Relaxed surfaces of Cu2HgSiTeS3 (Cm)

Miller indices refer to the conventional cell with roughly a = 8.1 Å, b = 8.0 Å, c = 6.6 Å, beta = 125.8°. A slab's termination, or an adsorbate's site, needn't be the most stable one. Unless it was free, the lattice is the bulk crystal's, which may come from another functional.

A (010) slab with H added as an adsorbate (6 Cu, 1 H, 3 Hg, 9 S, 3 Si and 3 Te atoms), relaxed in r2SCAN with the first 14 atoms held:
25
Lattice="6.5589 0 0 -1.8576 6.5053 0 0 0 25.8107" pbc="T T F"
S 2.242 0.918 5.831
Cu 0.289 0.572 6.595
Te 1.635 4.206 7.327
Si 3.05 0.188 7.593
S 5.138 0.804 7.825
Hg -0.714 3.263 8.141
S 2.048 0.852 9.405
Cu 4.644 6.426 9.44
Cu 2.13 3.201 9.681
S 4.316 4.18 9.958
Te 5.642 0.97 11.655
Si 5.447 3.467 11.655
S 1.019 3.885 11.655
Hg 1.249 6.462 11.655
S 4.349 4.183 13.332
Cu 2.222 3.231 13.555
Cu 4.614 6.462 13.915
S 2.057 0.847 13.959
S 5.156 1.094 15.544
Si 3.28 0.109 15.568
Te 1.562 4.126 15.863
Hg 5.018 4.021 16.105
Cu 0.255 0.088 16.515
H 2.194 1.931 17.329
S 2.201 0.578 17.458

A (010) slab with H added as an adsorbate (6 Cu, 1 H, 3 Hg, 9 S, 3 Si and 3 Te atoms), relaxed in r2SCAN with the first 14 atoms held:
25
Lattice="6.5589 0 0 -1.8576 6.5053 0 0 0 25.8107" pbc="T T F"
S 2.242 0.918 5.831
Cu 0.289 0.572 6.595
Te 1.635 4.206 7.327
Si 3.05 0.188 7.593
S 5.138 0.804 7.825
Hg -0.714 3.263 8.141
S 2.048 0.852 9.405
Cu 4.644 6.426 9.44
Cu 2.13 3.201 9.681
S 4.316 4.18 9.958
Te 5.642 0.97 11.655
Si 5.447 3.467 11.655
S 1.019 3.885 11.655
Hg 1.249 6.462 11.655
Cu 2.396 2.924 13.255
S 4.336 4.173 13.326
S 2.008 0.785 13.938
Cu 4.512 6.463 13.994
H 1.793 3.677 14.734
S 5.089 1.258 15.445
Si 3.181 0.359 15.741
Hg 4.854 4.518 16.197
Te 1.483 4.35 16.303
Cu 0.26 0.651 16.571
S 2.197 1.032 17.451

A (010) slab with H added as an adsorbate (6 Cu, 1 H, 3 Hg, 9 S, 3 Si and 3 Te atoms, net moment 0.9 μB), relaxed in r2SCAN with the first 14 atoms held:
25
Lattice="6.5589 0 0 -1.8576 6.5053 0 0 0 25.8107" pbc="T T F"
S 2.242 0.918 5.831
Cu 0.289 0.572 6.595
Te 1.635 4.206 7.327
Si 3.05 0.188 7.593
S 5.138 0.804 7.825
Hg -0.714 3.263 8.141
S 2.048 0.852 9.405
Cu 4.644 6.426 9.44
Cu 2.13 3.201 9.681
S 4.316 4.18 9.958
Te 5.642 0.97 11.655
Si 5.447 3.467 11.655
S 1.019 3.885 11.655
Hg 1.249 6.462 11.655
S 4.37 4.152 13.355
Cu 2.264 3.091 13.492
S 2.02 0.796 13.865
Cu 4.564 6.448 13.906
Si 3.093 0.064 15.638
S 5.117 0.86 15.61
Te 1.536 4.03 15.756
Hg 5.394 3.526 16
Cu -1.713 6.141 16.623
H 4.211 4.632 16.799
S 1.993 0.636 17.303

A (010) slab with H added as an adsorbate (6 Cu, 1 H, 3 Hg, 9 S, 3 Si and 3 Te atoms, net moment 0.9 μB), relaxed in r2SCAN with the first 14 atoms held:
25
Lattice="6.5589 0 0 -1.8576 6.5053 0 0 0 25.8107" pbc="T T F"
S 2.242 0.918 5.831
Cu 0.289 0.572 6.595
Te 1.635 4.206 7.327
Si 3.05 0.188 7.593
S 5.138 0.804 7.825
Hg -0.714 3.263 8.141
S 2.048 0.852 9.405
Cu 4.644 6.426 9.44
Cu 2.13 3.201 9.681
S 4.316 4.18 9.958
Te 5.642 0.97 11.655
Si 5.447 3.467 11.655
S 1.019 3.885 11.655
Hg 1.249 6.462 11.655
S 4.396 4.12 13.377
Cu 2.279 3.101 13.491
S 2.026 0.827 13.851
Cu 4.603 6.366 13.881
S 5.113 0.999 15.348
Si 3.173 0.135 15.604
Te 1.515 4.13 15.74
Cu 0.26 0.461 16.512
Hg -1.024 3.976 16.602
H 4.083 3.955 17.336
S 2.207 0.724 17.363

A (010) slab with H added as an adsorbate (6 Cu, 1 H, 3 Hg, 9 S, 3 Si and 3 Te atoms), relaxed in r2SCAN with the first 14 atoms held:
25
Lattice="6.5589 0 0 -1.8576 6.5053 0 0 0 25.8107" pbc="T T F"
S 2.242 0.918 5.831
Cu 0.289 0.572 6.595
Te 1.635 4.206 7.327
Si 3.05 0.188 7.593
S 5.138 0.804 7.825
Hg -0.714 3.263 8.141
S 2.048 0.852 9.405
Cu 4.644 6.426 9.44
Cu 2.13 3.201 9.681
S 4.316 4.18 9.958
Te 5.642 0.97 11.655
Si 5.447 3.467 11.655
S 1.019 3.885 11.655
Hg 1.249 6.462 11.655
S 4.507 4.245 13.512
Cu 0.015 0.135 13.916
S 2.196 0.885 13.866
Cu 2.929 2.943 14.6
H 1.909 5.053 14.562
Hg -0.317 3.515 15.098
Si 1.577 6.307 15.286
S 5.242 0.873 15.618
Cu 0.636 0.434 16.534
Te 1.622 2.884 16.812
S 0.598 5.937 17.112

A (010) slab (6 Cu, 3 Hg, 9 S, 3 Si and 3 Te atoms), relaxed in r2SCAN with the first 14 atoms held:
24
Lattice="6.5589 0 0 -1.8576 6.5053 0 0 0 25.8107" pbc="T T F"
S 2.242 0.918 5.831
Cu 0.289 0.572 6.595
Te 1.635 4.206 7.327
Si 3.05 0.188 7.593
S 5.138 0.804 7.825
Hg -0.714 3.263 8.141
S 2.048 0.852 9.405
Cu 4.644 6.426 9.44
Cu 2.13 3.201 9.681
S 4.316 4.18 9.958
Te 5.642 0.97 11.655
Si 5.447 3.467 11.655
S 1.019 3.885 11.655
Hg 1.249 6.462 11.655
S 4.31 4.186 13.348
Cu 2.139 3.2 13.636
S 2.048 0.853 13.907
Cu 4.645 6.439 13.881
Hg -0.718 3.295 15.164
S 5.131 0.831 15.482
Si 3.056 0.196 15.721
Te 1.636 4.211 15.991
Cu 0.288 0.576 16.699
S 2.235 0.927 17.478

A (010) slab (6 Cu, 3 Hg, 9 S, 3 Si and 3 Te atoms), relaxed in HSE06+D4 with the first 14 atoms held:
24
Lattice="6.5589 0 0 -1.8576 6.5053 0 0 0 25.8107" pbc="T T F"
S 2.242 0.918 5.831
Cu 0.289 0.572 6.595
Te 1.635 4.206 7.327
Si 3.05 0.188 7.593
S 5.138 0.804 7.825
Hg -0.714 3.263 8.141
S 2.048 0.852 9.405
Cu 4.644 6.426 9.44
Cu 2.13 3.201 9.681
S 4.316 4.18 9.958
Te 5.642 0.97 11.655
Si 5.447 3.467 11.655
S 1.019 3.885 11.655
Hg 1.249 6.462 11.655
S 4.328 4.154 13.348
Cu 2.147 3.155 13.607
Cu 4.649 6.402 13.834
S 2.061 0.816 13.852
Hg -0.685 3.266 15.119
S 5.139 0.835 15.434
Si 3.082 0.18 15.65
Te 1.643 4.211 15.957
Cu 0.279 0.576 16.707
S 2.276 0.929 17.397

A (010) slab with H added as an adsorbate (6 Cu, 1 H, 3 Hg, 9 S, 3 Si and 3 Te atoms), relaxed in HSE06+D4 with the first 14 atoms held:
25
Lattice="6.5589 0 0 -1.8576 6.5053 0 0 0 25.8107" pbc="T T F"
S 2.242 0.918 5.831
Cu 0.289 0.572 6.595
Te 1.635 4.206 7.327
Si 3.05 0.188 7.593
S 5.138 0.804 7.825
Hg -0.714 3.263 8.141
S 2.048 0.852 9.405
Cu 4.644 6.426 9.44
Cu 2.13 3.201 9.681
S 4.316 4.18 9.958
Te 5.642 0.97 11.655
Si 5.447 3.467 11.655
S 1.019 3.885 11.655
Hg 1.249 6.462 11.655
S 4.343 4.162 13.316
Cu 2.2 3.18 13.542
S 2.062 0.796 13.921
Cu 4.597 6.445 13.858
Si 3.288 0.129 15.536
S 5.151 1.097 15.521
Hg 5.204 3.924 15.905
Te 1.705 4.162 15.907
Cu -1.634 6.495 16.491
H 2.125 1.912 17.279
S 2.191 0.565 17.403
